Relaxed structures from a DFT study of the aqueous equilibrium [Cu(C3H4N2)(H2O)5]²⁺ ⇌ [Cu(C3H4N2)(OH)(H2O)3]⁺ + H2O + H⁺; ligand, in any protonation state: pyrazole

They can include metastable forms and fragments. Learned potentials proposed many of the starting structures.

A dissolved species (3 C, 1 Cu, 14 H, 2 N and 5 O atoms, charge +2, doublet), relaxed in B3LYP-D4 in a continuum of water:
25
pbc="F F F"
Cu -0.232 0.034 0.8
C 0.992 0.681 -3.045
C 0.587 -0.635 -3.253
C 0.108 -1.07 -2.006
N 0.218 -0.081 -1.109
N 0.754 0.97 -1.752
H 1.427 1.422 -3.713
H 0.633 -1.201 -4.179
H -0.305 -2.032 -1.712
O -0.69 0.264 2.749
O 0.574 2.243 0.77
O -1.084 -2.101 0.921
O -2.116 0.788 0.345
O 1.677 -0.6 1.323
H -0.704 -0.578 3.237
H -2.752 0.679 1.073
H 1.349 2.417 1.328
H -1.945 -2.153 1.367
H 1.711 -1.052 2.183
H -0.518 -2.724 1.404
H 0.92 1.832 -1.227
H -0.07 2.929 1.006
H 2.059 -1.226 0.685
H -2.527 0.361 -0.425
H -0.064 0.835 3.228

A dissolved species (3 C, 1 Cu, 12 H, 2 N and 4 O atoms, charge +2, doublet), relaxed in B3LYP-D4 in a continuum of water:
22
pbc="F F F"
Cu 0.121 -0.985 -0.352
C 1.495 1.444 0.812
C 1.156 2.728 1.269
C -0.221 2.823 1.091
N -0.636 1.657 0.564
N 0.393 0.811 0.389
H 2.463 0.949 0.768
H 1.823 3.485 1.673
H -0.927 3.626 1.298
O 0.005 -2.867 -1.029
O -2.081 -0.547 -0.597
O 0.07 -1.794 1.51
O 0.657 -0.369 -2.21
H -1.576 1.358 0.296
H -0.028 -2.964 -1.996
H 0.727 -3.445 -0.729
H -2.677 -1.155 -0.13
H -2.394 -0.54 -1.516
H -0.167 -1.164 2.211
H -0.545 -2.543 1.605
H 1.122 0.485 -2.232
H 1.222 -0.993 -2.698

A dissolved species (3 C, 1 Cu, 14 H, 2 N and 5 O atoms, charge +2, doublet), relaxed in B3LYP-D4 in a continuum of water:
25
pbc="F F F"
Cu -0.344 -0.366 -0.675
C 1.623 0.968 2.651
C 0.582 1.888 2.732
C -0.249 1.596 1.637
N 0.26 0.569 0.945
N 1.391 0.201 1.57
H 2.5 0.805 3.275
H 0.444 2.663 3.481
H -1.175 2.068 1.318
O 0.786 0.899 -1.877
O -0.892 -1.424 -2.299
O -1.465 -1.702 0.458
O 1.553 -1.754 -0.47
O -2.221 0.93 -0.951
H -1.52 -2.585 0.056
H 2.181 -1.703 -1.208
H 0.433 0.993 -2.778
H -1.515 -0.945 -2.873
H -3.041 0.416 -1.026
H 1.928 -0.582 1.187
H 1.364 -2.7 -0.362
H -1.128 -1.845 1.357
H 0.851 1.804 -1.527
H -2.2 1.479 -1.751
H -0.146 -1.673 -2.871

A dissolved species (3 C, 1 Cu, 14 H, 2 N and 5 O atoms, charge +2, doublet), relaxed in B3LYP-D4 in a continuum of water:
25
pbc="F F F"
Cu -0.195 -0.806 -0.21
C 0.902 3.042 0.623
C -0.469 3.281 0.661
C -1.064 2.038 0.386
N -0.113 1.115 0.196
N 1.069 1.737 0.342
H 1.758 3.697 0.774
H -0.969 4.226 0.859
H -2.114 1.766 0.316
O -0.184 -2.769 -0.661
O 2.171 -0.816 -0.18
O -2.486 -0.883 -0.272
O -0.242 -1.277 1.815
O -0.164 -0.424 -2.254
H 0.342 0.368 -2.5
H -0.902 -3.267 -0.234
H -2.876 -1.404 0.448
H 2.592 -1.358 0.507
H 0.193 -2.12 2.028
H 0.226 -1.152 -2.766
H 1.927 1.188 0.237
H 0.19 -0.613 2.379
H -2.839 -1.28 -1.084
H 2.608 -1.071 -1.008
H 0.639 -3.218 -0.399

A dissolved species (3 C, 1 Cu, 12 H, 2 N and 4 O atoms, charge +2, doublet), relaxed in B3LYP-D4 in a continuum of water:
22
pbc="F F F"
Cu -0.636 -0.665 -0.447
C 1.608 2.653 0.418
C 1.137 2.442 1.711
C 0.308 1.313 1.616
N 0.28 0.875 0.349
N 1.073 1.696 -0.361
H 2.276 3.404 0.002
H 1.363 3.024 2.6
H -0.262 0.799 2.387
O 0.534 -0.463 -2.122
O 0.471 -2.171 0.739
O -1.658 -2.148 -1.323
O -2.306 -0.446 0.712
H 1.381 -1.924 0.966
H -1.262 -2.494 -2.142
H 1.282 -1.086 -2.151
H -2.424 -1.158 1.364
H 1.211 1.527 -1.357
H -2.386 0.384 1.211
H 0.538 -3.048 0.328
H 0.049 -0.597 -2.954
H -2.577 -1.918 -1.547

A dissolved species with 12 outer waters (3 C, 1 Cu, 38 H, 2 N and 17 O atoms, charge +2, doublet), relaxed in B3LYP-D4 in a continuum of water:
61
pbc="F F F"
Cu -0.054 -0.212 0.2
C 1.697 1.533 3.468
C 0.486 2.208 3.601
C -0.319 1.717 2.557
N 0.363 0.811 1.848
N 1.579 0.713 2.408
H 2.618 1.573 4.047
H 0.222 2.949 4.35
H -1.338 1.976 2.281
O 0.934 1.186 -0.94
O -0.361 -1.358 -1.421
O -1.035 -1.592 1.388
O 2.142 -1.29 0.585
O -2.135 0.896 -0.138
H -1.216 -2.423 0.889
H 2.722 -1.065 -0.169
H 0.413 1.449 -1.746
H -1.072 -0.98 -1.997
H -2.686 0.702 0.652
H 2.232 0.027 2.013
H 2.093 -2.263 0.632
H -0.438 -1.88 2.135
H 1.07 2.04 -0.443
H -2.012 1.873 -0.196
H 0.451 -1.514 -2.004
O -3.29 -0.146 2.138
H -2.556 -0.785 1.994
H -4.102 -0.659 2.007
O 3.287 -0.01 -1.634
H 4.056 0.546 -1.829
H 2.536 0.598 -1.436
O 0.647 -2.638 3.185
H 1.07 -3.181 2.483
H 1.344 -2.038 3.492
O -3.33 5.533 -0.845
H -3.009 6.326 -1.304
H -4.15 5.3 -1.309
O 1.731 -1.886 -2.905
H 2.066 -2.733 -2.519
H 2.392 -1.216 -2.619
O -0.614 2.046 -2.974
H -1.287 1.338 -3.103
H -0.259 2.257 -3.85
O 1.089 3.622 0.184
H 1.14 3.639 1.152
H 0.131 3.742 -0.028
O -1.48 3.496 -0.726
H -1.253 3.198 -1.633
H -2.141 4.221 -0.821
O -0.994 -3.752 -0.262
H -0.833 -3.043 -0.926
H -1.663 -4.345 -0.634
O 1.472 -4.082 0.878
H 1.689 -4.971 1.198
H 0.561 -4.137 0.502
O -2.363 -0.017 -2.627
H -2.548 0.316 -1.711
H -3.197 -0.348 -2.991
O 2.72 -4.137 -1.675
H 2.317 -4.146 -0.779
H 2.469 -4.985 -2.071

A dissolved species (3 C, 1 Cu, 11 H, 2 N and 4 O atoms, charge +1, doublet), relaxed in B3LYP-D4 in a continuum of water:
21
pbc="F F F"
Cu 0.906 0.092 0.446
C -1.698 1.146 -0.889
C -3.079 0.923 -0.744
C -3.186 -0.002 0.293
N -1.934 -0.281 0.701
N -1.021 0.406 -0.001
H -1.169 1.797 -1.582
H -3.888 1.374 -1.313
H -4.048 -0.472 0.76
O 1.39 -1.619 -1.056
O 2.84 0.245 1.153
O 0.339 -0.944 1.948
O 1.481 1.461 -0.981
H -1.578 -0.896 1.441
H 2.328 -1.674 -1.296
H 1.191 -2.479 -0.653
H 3.521 -0.088 0.545
H 2.971 -0.244 1.982
H 1.032 -1.574 2.194
H 2.443 1.561 -1.071
H 1.158 1.268 -1.877

A dissolved species (3 C, 1 Cu, 13 H, 2 N and 5 O atoms, charge +1, doublet), relaxed in B3LYP-D4 in a continuum of water:
24
pbc="F F F"
Cu -0.365 0.932 0.326
C 1.714 -1.237 -0.273
C 1.76 -2.518 -0.852
C 0.45 -2.783 -1.238
N -0.288 -1.711 -0.892
N 0.463 -0.764 -0.306
H 2.516 -0.643 0.16
H 2.628 -3.162 -0.974
H -0.005 -3.643 -1.726
O -0.984 -0.114 2.146
O -2.401 0.112 -0.622
O -1.118 2.546 0.958
O 0.054 1.814 -1.617
O 1.663 1.609 1.236
H -1.286 -1.527 -1.023
H -1.195 0.546 2.827
H -0.27 -0.651 2.527
H -3.125 0.092 0.024
H -2.727 0.666 -1.349
H -1.976 2.678 0.53
H 0.925 1.552 -1.957
H 0.094 2.781 -1.538
H 1.999 0.998 1.91
H 1.473 2.428 1.721

A dissolved species (3 C, 1 Cu, 9 H, 2 N and 3 O atoms, charge +1, doublet), relaxed in B3LYP-D4 in a continuum of water:
18
pbc="F F F"
Cu 1.019 -0.685 0.022
C -2.591 0.922 -1.014
C -2.567 1.528 0.24
C -1.36 1.109 0.824
N -0.701 0.305 -0.024
N -1.459 0.205 -1.127
H -3.321 0.951 -1.82
H -3.321 2.181 0.673
H -0.942 1.343 1.8
O 2.704 -1.783 0.253
O 0.551 -1.48 -1.628
O 1.509 0.212 1.781
H 3.507 -1.283 0.479
H 1.295 -1.947 -2.034
H 2.373 -0.017 2.162
H -1.11 -0.393 -1.883
H 2.95 -2.352 -0.495
H 1.466 1.184 1.791

A dissolved species (3 C, 1 Cu, 11 H, 2 N and 4 O atoms, charge +1, doublet), relaxed in B3LYP-D4 in a continuum of water:
21
pbc="F F F"
Cu -0.892 0.538 0.196
C 3.018 -0.159 -0.81
C 2.933 -1.274 0.021
C 1.621 -1.25 0.528
N 0.964 -0.192 0.036
N 1.821 0.454 -0.768
H 3.831 0.234 -1.416
H 3.712 -2.003 0.229
H 1.127 -1.936 1.213
O -2.066 -0.944 -1.168
O -2.69 1.427 0.696
O -0.45 1.841 -1.127
O -1.269 -0.743 1.765
H -2.136 -0.587 2.174
H -2.621 2.073 1.419
H -1.767 -1.859 -1.048
H -1.033 2.61 -1.05
H -0.627 -0.703 2.494
H 1.469 1.294 -1.24
H -3.078 1.918 -0.049
H -1.867 -0.742 -2.096

A dissolved species (3 C, 1 Cu, 11 H, 2 N and 4 O atoms, charge +1, doublet), relaxed in B3LYP-D4 in a continuum of water:
21
pbc="F F F"
Cu 0.577 0.857 -0.247
C -0.258 -2.97 0.956
C -1.326 -2.916 0.064
C -1.249 -1.637 -0.517
N -0.205 -0.969 -0.009
N 0.38 -1.788 0.878
H 0.087 -3.751 1.63
H -2.058 -3.694 -0.138
H -1.888 -1.174 -1.265
O -0.795 1.233 -1.739
O 1.562 2.583 -0.796
O -0.844 2.086 1.135
O 1.974 0.367 0.962
H -0.836 2.16 -2.027
H 2.522 2.521 -0.652
H 2.395 1.159 1.326
H -1.627 1.556 1.355
H 1.455 2.832 -1.729
H 1.204 -1.425 1.37
H -0.652 0.716 -2.549
H -0.418 2.254 1.991

A dissolved species (3 C, 1 Cu, 9 H, 2 N and 3 O atoms, charge +1, doublet), relaxed in B3LYP-D4 in a continuum of water:
18
pbc="F F F"
Cu -0.269 0.145 1.119
C 0.952 -1.271 -2.393
C 1 0.068 -2.827
C 0.595 0.804 -1.714
N 0.329 -0.058 -0.706
N 0.546 -1.329 -1.119
H 1.19 -2.184 -2.94
H 1.29 0.446 -3.805
H 0.485 1.879 -1.583
O -0.432 2.148 1.018
O -0.807 0.231 3.038
O -0.002 -1.834 1.306
H -1.039 -0.621 3.445
H -0.808 -2.325 1.538
H -0.894 2.5 0.237
H -1.522 0.848 3.272
H -0.833 2.591 1.785
H 0.219 -2.037 0.329

A dissolved species (3 C, 1 Cu, 11 H, 2 N and 4 O atoms, charge +1, doublet), relaxed in B3LYP-D4 in a continuum of water:
21
pbc="F F F"
Cu -0.898 0.535 0.187
C 3.01 -0.166 -0.809
C 2.922 -1.285 0.015
C 1.608 -1.264 0.516
N 0.953 -0.203 0.027
N 1.813 0.447 -0.769
H 3.826 0.23 -1.41
H 3.7 -2.016 0.223
H 1.111 -1.954 1.195
O -2.046 -1.002 -1.15
O -2.683 1.437 0.685
O -0.454 1.834 -1.143
O -1.261 -0.749 1.759
H -2.163 -0.684 2.116
H -2.656 1.906 1.537
H -1.523 -1.814 -1.241
H -0.961 2.647 -1.007
H -0.67 -0.633 2.522
H 1.459 1.29 -1.237
H -2.974 2.1 0.037
H -2.112 -0.655 -2.054

A dissolved species (3 C, 1 Cu, 11 H, 2 N and 4 O atoms, charge +1, doublet), relaxed in B3LYP-D4 in a continuum of water:
21
pbc="F F F"
Cu -0.899 0.542 0.167
C 3.019 -0.145 -0.809
C 2.938 -1.249 0.037
C 1.623 -1.227 0.536
N 0.96 -0.181 0.025
N 1.817 0.46 -0.783
H 3.832 0.245 -1.417
H 3.721 -1.968 0.26
H 1.13 -1.907 1.228
O -2.062 -0.983 -1.159
O -2.687 1.449 0.664
O -0.459 1.821 -1.181
O -1.268 -0.721 1.755
H -2.158 -0.617 2.13
H -2.617 2.031 1.44
H -1.874 -1.898 -0.896
H -1.028 2.6 -1.109
H -0.657 -0.628 2.505
H 1.459 1.29 -1.269
H -3.035 2.014 -0.046
H -1.755 -0.926 -2.078

A dissolved species with 12 outer waters (3 C, 1 Cu, 37 H, 2 N and 17 O atoms, charge +1, doublet), relaxed in B3LYP-D4 in a continuum of water:
60
pbc="F F F"
Cu 0.869 -0.579 -0.301
C 3.155 -1.939 -1.816
C 3.321 -2.811 -2.908
C 2.028 -3.168 -3.281
N 1.188 -2.533 -2.444
N 1.853 -1.783 -1.549
H 3.901 -1.421 -1.22
H 4.253 -3.138 -3.361
H 1.652 -3.819 -4.067
O -0.882 -3.229 2.618
O -0.875 -1.286 -1.144
O -0.117 0.388 1.031
O 1.069 1.266 -1.749
O 2.633 -0.141 0.658
H 0.167 -2.522 -2.416
H -0.578 -2.358 2.994
H -1.316 -3.69 3.352
H -1.508 -1.623 -0.454
H -1.298 -0.484 -1.556
H -1.043 0.465 0.758
H 1.441 0.996 -2.624
H 1.727 1.848 -1.316
H 2.59 -0.225 1.649
H 2.831 0.811 0.481
O -3.52 0.159 1.778
H -4.479 0.056 1.878
H -3.201 -0.713 1.43
O -1.608 4.134 0.858
H -2.024 4.553 1.627
H -0.791 3.7 1.211
O -3.136 2.094 -0.212
H -2.613 2.82 0.205
H -3.259 1.42 0.495
O -1.629 1.064 -2.203
H -0.719 1.382 -2.009
H -2.212 1.464 -1.502
O -2.528 -2.183 0.775
H -1.972 -2.646 1.463
H -3.189 -2.83 0.485
O -0.102 -0.765 3.375
H -0.833 -0.312 3.854
H -0.126 -0.343 2.457
O 2.573 -0.42 3.345
H 2.856 0.393 3.79
H 1.603 -0.499 3.532
O 0.63 2.786 1.669
H 0.796 2.801 2.623
H 0.345 1.834 1.45
O -2.387 0.52 4.285
H -2.268 1.472 4.426
H -2.818 0.445 3.4
O 2.767 2.52 0.047
H 2.073 2.795 0.7
H 3.483 3.169 0.101
O 1.728 0.413 -4.26
H 2.28 -0.383 -4.285
H 0.808 0.099 -4.437
O -0.925 -0.295 -4.544
H -1.336 0.07 -5.343
H -1.331 0.201 -3.8

A dissolved species with 12 outer waters (3 C, 1 Cu, 35 H, 2 N and 16 O atoms, charge +1, doublet), relaxed in B3LYP-D4 in a continuum of water:
57
pbc="F F F"
Cu 0.199 0.26 1.056
C 3.295 -1.919 -0.596
C 2.893 -2.909 0.296
C 1.816 -2.343 1.002
N 1.585 -1.099 0.566
N 2.486 -0.862 -0.398
H 4.083 -1.89 -1.345
H 3.321 -3.9 0.42
H 1.203 -2.768 1.792
O -1.597 -0.836 0.003
O -0.883 1.782 1.832
O 0.833 1.395 -0.389
O -0.193 -0.804 2.747
H -0.99 -0.446 3.201
H -1.655 1.462 2.355
H -1.138 -1.556 -0.484
H 0.234 2.158 -0.467
H 0.581 -0.711 3.373
H 2.475 0.037 -0.877
H -1.199 2.415 1.134
H -1.97 -0.296 -0.733
O -3.66 -1.45 1.674
H -4.486 -1.238 1.214
H -2.943 -1.29 1.009
O 0.292 0.153 -2.668
H 0.89 0.469 -3.381
H 0.54 0.652 -1.832
O 3.913 0.357 2.516
H 3.58 1.048 1.887
H 4.205 -0.376 1.954
O -0.27 -2.382 -1.9
H 0.5 -2.942 -1.72
H 0.084 -1.519 -2.237
O 3.031 2.314 0.821
H 2.788 3.104 1.326
H 2.191 2.028 0.356
O -3.501 2.681 -1.756
H -3.199 1.781 -2.038
H -4.291 2.526 -1.217
O -2.603 0.36 3.372
H -3.147 -0.274 2.836
H -3.092 0.539 4.188
O 2.01 -0.583 4.221
H 2.699 -0.214 3.608
H 1.96 0.044 4.958
O -2.405 0.297 -2.417
H -2.701 -0.583 -2.742
H -1.442 0.335 -2.646
O -1.358 3.382 -0.245
H -2.169 3.185 -0.784
H -1.352 4.341 -0.111
O -2.758 -2.383 -3.149
H -3.406 -2.866 -2.614
H -1.89 -2.568 -2.725
O 1.961 0.986 -4.735
H 1.753 1.884 -5.039
H 2.894 1.032 -4.471
